Relaxed surfaces of SiRu5Hf4 (R-3m)

Miller indices refer to the conventional cell with roughly a = 4.5 Å, c = 27.5 Å. A slab's termination, or an adsorbate's site, needn't be the most stable one. Unless it was free, the lattice is the bulk crystal's, which may come from another functional.

A (1 0 -1 10) slab with Hf4RuSi beyond the crystal's formula (Hf40Ru46Si10), relaxed in r2SCAN:
96
Lattice="8.9598 0 0 0 15.8725 0 0 0 24.1714" pbc="T T F"
Hf 0.008 6.376 7.458
Hf 4.472 6.376 7.458
Hf 0.001 9.657 7.516
Hf 4.479 9.657 7.516
Hf 0.026 3.131 7.556
Hf 4.454 3.131 7.556
Ru 2.24 8.075 7.647
Ru 2.24 4.743 7.705
Ru 6.72 4.729 7.691
Ru 6.72 8.031 7.658
Ru 2.24 11.329 7.752
Si 0.309 12.819 7.848
Si 4.17 12.819 7.848
Hf 4.596 15.799 7.777
Hf 8.843 15.799 7.777
Ru 2.24 1.439 7.882
Ru 6.72 1.528 7.895
Ru 2.24 14.34 7.907
Hf 6.72 12.889 9.532
Hf 6.72 6.379 9.75
Hf 6.72 9.622 9.737
Hf 2.24 6.38 9.769
Ru 0.006 7.997 9.78
Ru 4.474 7.997 9.78
Hf 2.24 9.593 9.79
Ru 4.513 11.215 9.796
Ru 8.926 11.215 9.796
Si 2.24 0.038 9.904
Ru 4.486 1.601 9.898
Ru 8.954 1.601 9.898
Hf 2.24 3.146 9.896
Hf 6.72 3.184 9.909
Ru 0.003 4.752 9.866
Ru 4.477 4.752 9.866
Hf 2.24 12.806 9.947
Ru 4.492 14.367 9.921
Ru 8.947 14.367 9.921
Si 6.72 0.109 9.963
Ru 6.72 7.945 12.037
Ru 6.72 11.189 12.006
Ru 6.72 14.386 12.009
Hf 0.007 0.129 12.076
Hf 4.473 0.129 12.076
Ru 2.24 1.654 12.088
Ru 6.72 1.659 12.084
Si 0 3.228 12.086
Si 4.48 3.228 12.086
Ru 2.24 4.798 12.087
Ru 6.72 4.803 12.083
Hf 4.487 6.327 12.095
Hf 8.953 6.327 12.095
Hf 0.034 9.561 12.063
Hf 4.446 9.561 12.063
Hf 4.514 12.768 12.108
Hf 8.926 12.768 12.108
Ru 2.24 14.384 12.135
Ru 2.24 7.943 12.163
Ru 2.24 11.14 12.165
Si 2.24 6.348 14.209
Hf 6.72 9.523 14.224
Ru 4.483 1.705 14.306
Ru 8.957 1.705 14.306
Hf 2.24 3.273 14.262
Hf 6.72 3.31 14.275
Ru 0.006 4.856 14.273
Ru 4.474 4.856 14.273
Si 6.72 6.418 14.267
Ru 0.013 7.962 14.25
Ru 4.467 7.962 14.25
Hf 2.24 0.078 14.421
Hf 6.72 0.077 14.403
Ru 0.034 11.114 14.376
Ru 4.446 11.114 14.376
Hf 2.24 12.708 14.434
Hf 6.72 12.736 14.381
Ru 4.486 14.333 14.391
Ru 8.954 14.333 14.391
Hf 2.24 9.44 14.639
Ru 2.24 4.929 16.276
Ru 6.72 5.017 16.289
Ru 6.72 7.989 16.265
Si 4.789 9.51 16.323
Si 8.65 9.51 16.323
Hf 0.116 6.53 16.394
Hf 4.363 6.53 16.394
Ru 6.72 11.001 16.419
Ru 2.24 1.727 16.48
Ru 6.72 1.713 16.467
Ru 2.24 14.298 16.514
Ru 6.72 14.254 16.524
Hf 4.506 3.326 16.616
Hf 8.934 3.326 16.616
Hf 4.488 0.08 16.713
Hf 8.952 0.08 16.713
Hf 4.481 12.672 16.656
Hf 8.959 12.672 16.656

A (1 0 -1 10) slab with Hf10Ru10 beyond the crystal's formula (Hf22Ru25Si3), relaxed in r2SCAN:
50
Lattice="4.4799 0 0 0 15.8725 0 0 0 24.1714" pbc="T T F"
Hf 0 6.378 7.491
Hf 0 9.586 7.452
Hf 0 12.788 7.485
Hf 0 3.207 7.566
Hf 0 0.073 7.705
Ru 2.24 4.761 7.727
Ru 2.24 7.975 7.655
Ru 2.24 11.207 7.652
Ru 2.24 14.425 7.793
Ru 2.24 1.59 7.857
Hf 2.24 6.381 9.808
Ru 0 7.973 9.82
Hf 2.24 9.584 9.764
Ru 0 11.182 9.803
Hf 2.24 12.811 9.801
Si 2.24 0.06 9.859
Ru 0 1.652 9.9
Hf 2.24 3.182 9.922
Ru 0 4.764 9.906
Ru 0 14.397 9.86
Hf 0 0.125 12.024
Ru 2.24 14.398 12.042
Ru 2.24 1.653 12.066
Si 0 3.228 12.086
Ru 2.24 4.804 12.105
Hf 0 6.332 12.147
Ru 2.24 7.931 12.129
Hf 0 9.556 12.073
Ru 2.24 11.165 12.086
Hf 0 12.773 12.098
Hf 2.24 3.274 14.25
Ru 0 1.693 14.266
Ru 0 4.805 14.271
Si 2.24 6.397 14.312
Ru 0 7.932 14.312
Hf 2.24 0.076 14.363
Hf 2.24 9.518 14.371
Ru 0 11.147 14.369
Hf 2.24 12.745 14.408
Ru 0 14.357 14.351
Ru 2.24 4.867 16.314
Ru 2.24 1.696 16.445
Ru 2.24 7.904 16.379
Hf 0 6.384 16.466
Ru 2.24 11.123 16.52
Ru 2.24 14.354 16.517
Hf 0 3.249 16.606
Hf 0 0.079 16.681
Hf 0 9.541 16.687
Hf 0 12.743 16.72

A (1 0 -1 10) slab with Hf8Ru6 beyond the crystal's formula (Hf40Ru46Si8), relaxed in r2SCAN:
94
Lattice="4.4799 0 0 0 31.745 0 0 0 24.1714" pbc="T T F"
Hf 0 22.08 7.385
Hf 0 25.307 7.417
Ru 2.24 23.767 7.522
Hf 0 3.247 7.566
Hf 0 6.497 7.563
Hf 0 9.792 7.644
Hf 0 18.877 7.568
Ru 2.24 4.831 7.749
Ru 2.24 20.478 7.657
Hf 0 0.07 7.803
Ru 2.24 8.114 7.791
Hf 0 15.682 7.794
Ru 2.24 1.58 7.874
Ru 2.24 11.374 7.94
Ru 2.24 17.272 7.909
Si 0 12.744 7.96
Ru 2.24 14.185 8.016
Hf 2.24 25.489 9.535
Hf 2.24 28.749 9.455
Ru 0 23.795 9.626
Ru 0 27.012 9.575
Hf 2.24 22.186 9.68
Si 2.24 0.103 9.85
Ru 0 20.558 9.827
Ru 0 30.334 9.797
Ru 0 1.667 9.877
Hf 2.24 3.22 9.915
Ru 0 4.79 9.919
Hf 2.24 6.425 9.857
Ru 0 8.018 9.948
Ru 0 17.419 9.942
Hf 2.24 18.964 9.91
Hf 2.24 9.601 9.967
Si 2.24 15.858 9.967
Ru 0 11.188 10.053
Hf 2.24 12.786 10.096
Ru 0 14.344 10.07
Hf 0 25.45 11.811
Ru 2.24 27.102 11.808
Hf 0 28.649 11.841
Ru 2.24 23.816 11.901
Ru 2.24 30.265 11.86
Hf 0 0.122 11.995
Ru 2.24 1.657 12.041
Ru 2.24 20.672 12.035
Hf 0 22.193 12.014
Si 0 3.228 12.086
Ru 2.24 4.8 12.131
Ru 2.24 17.53 12.137
Si 0 19.101 12.086
Hf 0 6.334 12.177
Hf 0 16.009 12.157
Ru 2.24 7.937 12.312
Hf 0 9.552 12.331
Ru 2.24 14.386 12.27
Ru 2.24 11.1 12.364
Hf 0 12.752 12.361
Ru 0 23.858 14.101
Hf 2.24 25.416 14.075
Ru 0 27.014 14.119
Ru 0 20.783 14.229
Si 2.24 22.343 14.204
Hf 2.24 28.601 14.204
Ru 0 30.184 14.224
Hf 2.24 0.031 14.315
Ru 0 1.667 14.253
Hf 2.24 3.237 14.256
Ru 0 4.789 14.294
Si 2.24 6.354 14.322
Ru 0 17.644 14.345
Hf 2.24 19.237 14.262
Ru 0 7.867 14.375
Ru 0 14.406 14.545
Hf 2.24 16.016 14.491
Ru 0 11.19 14.597
Hf 2.24 12.713 14.636
Hf 2.24 9.453 14.717
Ru 2.24 24.016 16.155
Si 0 25.457 16.212
Ru 2.24 26.828 16.232
Ru 2.24 4.877 16.298
Ru 2.24 20.929 16.263
Ru 2.24 1.625 16.423
Hf 0 6.387 16.368
Hf 0 22.52 16.378
Ru 2.24 30.088 16.38
Ru 2.24 17.723 16.514
Hf 0 28.409 16.528
Hf 0 3.21 16.605
Ru 2.24 14.435 16.649
Hf 0 19.325 16.603
Hf 0 31.704 16.608
Hf 0 12.894 16.754
Hf 0 16.121 16.787
